Relaxed structures from a DFT study of the aqueous cleavage of the Si-N bond of Si(NHSiH3)3-NH2 (a cluster model of silicon nitride) by H3PO4; 3 further explicit waters

They can include metastable forms and fragments. Learned potentials proposed many of the starting structures.

The reactants' complex (23 H, 4 N, 7 O, 1 P and 4 Si atoms, singlet), relaxed in B3LYP-D4 in a continuum of water:
39
pbc="F F F"
Si 2.992 -2.575 -2.257
N 2.57 -1.871 -0.725
Si 1.145 -1.048 -0.294
N -0.149 -2.084 0.062
Si -0.093 -3.802 0.279
N 0.709 0.179 -1.378
Si 1.684 1.342 -2.217
N 1.587 -0.229 1.297
O -2.479 -0.288 0.805
P -2.02 0.259 2.244
O -2.042 -0.9 3.183
O -3.158 1.287 2.694
O -0.712 1.014 2.08
O -2.104 1.371 -1.236
O -0.734 3.067 0.374
O -3.13 3.679 1.518
H 1.848 -2.355 -3.171
H 3.248 -4.03 -2.117
H 4.211 -1.948 -2.826
H 3.25 -2.02 0.025
H -1.058 -1.64 0.238
H -1.469 -4.255 0.595
H 0.381 -4.491 -0.948
H 0.817 -4.197 1.386
H -0.298 0.36 -1.448
H 2.076 2.494 -1.362
H 2.928 0.688 -2.691
H 0.907 1.857 -3.369
H 1.9 -0.889 2.02
H 2.326 0.478 1.202
H -2.38 0.359 0.045
H 0.728 0.263 1.677
H -3.137 2.188 2.252
H -2.903 1.747 -1.635
H -1.633 2.123 -0.799
H -0.596 2.323 1.023
H 0.131 3.469 0.209
H -3.106 4.396 2.17
H -2.239 3.68 1.094

The products' complex (23 H, 4 N, 7 O, 1 P and 4 Si atoms, singlet), relaxed in B3LYP-D4 in a continuum of water:
39
pbc="F F F"
Si -1.509 -2.37 -1.092
N -2.171 -1.089 -0.136
Si -1.423 0.398 0.262
N -2.14 1.82 -0.359
Si -2.293 2.282 -2.02
N -1.309 0.523 1.959
Si -1.362 -0.806 3.068
N 1.93 1.605 2.846
O 0.043 0.167 -0.495
P 1.395 0.998 -0.659
O 1.357 1.495 -2.167
O 1.377 2.212 0.224
O 2.524 0.013 -0.449
O 2.497 -1.059 2.056
O 1.152 -0.535 -3.838
O 2.465 -2.152 -2.069
H -1.239 -1.963 -2.496
H -0.236 -2.887 -0.528
H -2.505 -3.47 -1.107
H -3.144 -1.205 0.147
H -2.554 2.45 0.329
H -1.446 3.452 -2.369
H -3.699 2.639 -2.342
H -1.877 1.125 -2.847
H 1.144 1.763 3.484
H -0.443 -1.895 2.648
H -0.938 -0.3 4.397
H -2.719 -1.398 3.195
H 2.758 2.088 3.208
H 2.126 0.581 2.758
H 1.694 1.953 1.879
H 1.269 0.748 -2.84
H -1.159 1.447 2.365
H 2.513 -0.748 1.114
H 1.729 -1.649 2.111
H 1.589 -1.225 -3.275
H 0.221 -0.804 -3.882
H 2.51 -1.402 -1.419
H 1.874 -2.802 -1.659

An intermediate (23 H, 4 N, 7 O, 1 P and 4 Si atoms, singlet), relaxed in B3LYP-D4 in a continuum of water:
39
pbc="F F F"
Si 1.271 -2.762 -0.164
N 0.308 -2.04 1.086
Si -0.544 -0.55 1.076
N -2.117 -0.225 0.462
Si -2.525 0.244 -1.159
N 0.197 0.856 2.07
Si -0.815 2.367 2.194
N -1.416 -1.115 2.83
O 0.208 0.029 -0.394
P 1.399 0.934 -0.913
O 0.704 2.231 -1.529
O 2.184 1.415 0.29
O 2.153 0.197 -1.984
O 0.625 -0.732 -3.989
O -0.257 1.856 -3.981
O 3.841 -0.192 1.757
H 1.432 -4.19 0.216
H 0.625 -2.696 -1.495
H 2.626 -2.168 -0.269
H 0.142 -2.675 1.865
H -2.925 -0.463 1.033
H -4.009 0.171 -1.237
H -1.968 -0.662 -2.192
H -2.123 1.631 -1.484
H 0.489 0.554 3.008
H -2.052 1.998 2.909
H -0.01 3.335 2.964
H -1.063 2.821 0.818
H -1.979 -1.961 2.689
H -0.742 -1.345 3.569
H -2.054 -0.419 3.23
H 0.31 2.103 -2.444
H 1.09 1.125 1.573
H -0.041 -1.31 -3.586
H 1.219 -0.469 -3.235
H -0.052 0.892 -4.089
H -1.223 1.92 -4.017
H 3.84 -1.062 1.332
H 3.25 0.358 1.189

An intermediate (23 H, 4 N, 7 O, 1 P and 4 Si atoms, singlet), relaxed in B3LYP-D4 in a continuum of water:
39
pbc="F F F"
Si -0.006 -3.513 0.41
N -0.048 -1.822 0.098
Si -0.802 -0.445 0.834
N -2.147 0.355 0.087
Si -2.092 1.617 -1.091
N -0.227 0.089 2.413
Si 0.06 1.767 2.794
N -2.128 -1.659 1.787
O 0.31 0.76 0.04
P 1.636 0.815 -0.753
O 1.764 2.254 -1.361
O 2.832 0.811 0.271
O 1.74 -0.277 -1.772
O 2.488 -0.772 2.312
O 0.643 -0.046 -4.23
O 0.896 2.614 -3.769
H 1.107 -4.103 -0.373
H 0.208 -3.797 1.856
H -1.267 -4.214 0.035
H 0.575 -1.562 -0.672
H -3.087 0.025 0.295
H -3.505 1.879 -1.482
H -1.353 1.246 -2.322
H -1.525 2.896 -0.595
H -0.614 -0.406 3.217
H -0.08 1.899 4.268
H 1.424 2.208 2.42
H -0.912 2.683 2.149
H -1.717 -2.308 2.466
H -2.793 -1.092 2.323
H -2.694 -2.224 1.145
H 1.391 2.395 -2.302
H 1.515 -0.607 2.423
H 2.567 -1.713 2.09
H 2.752 0.155 1.042
H 1.273 -0.405 -4.873
H 1.05 -0.213 -3.342
H 0.02 3.029 -3.768
H 0.745 1.68 -4.07
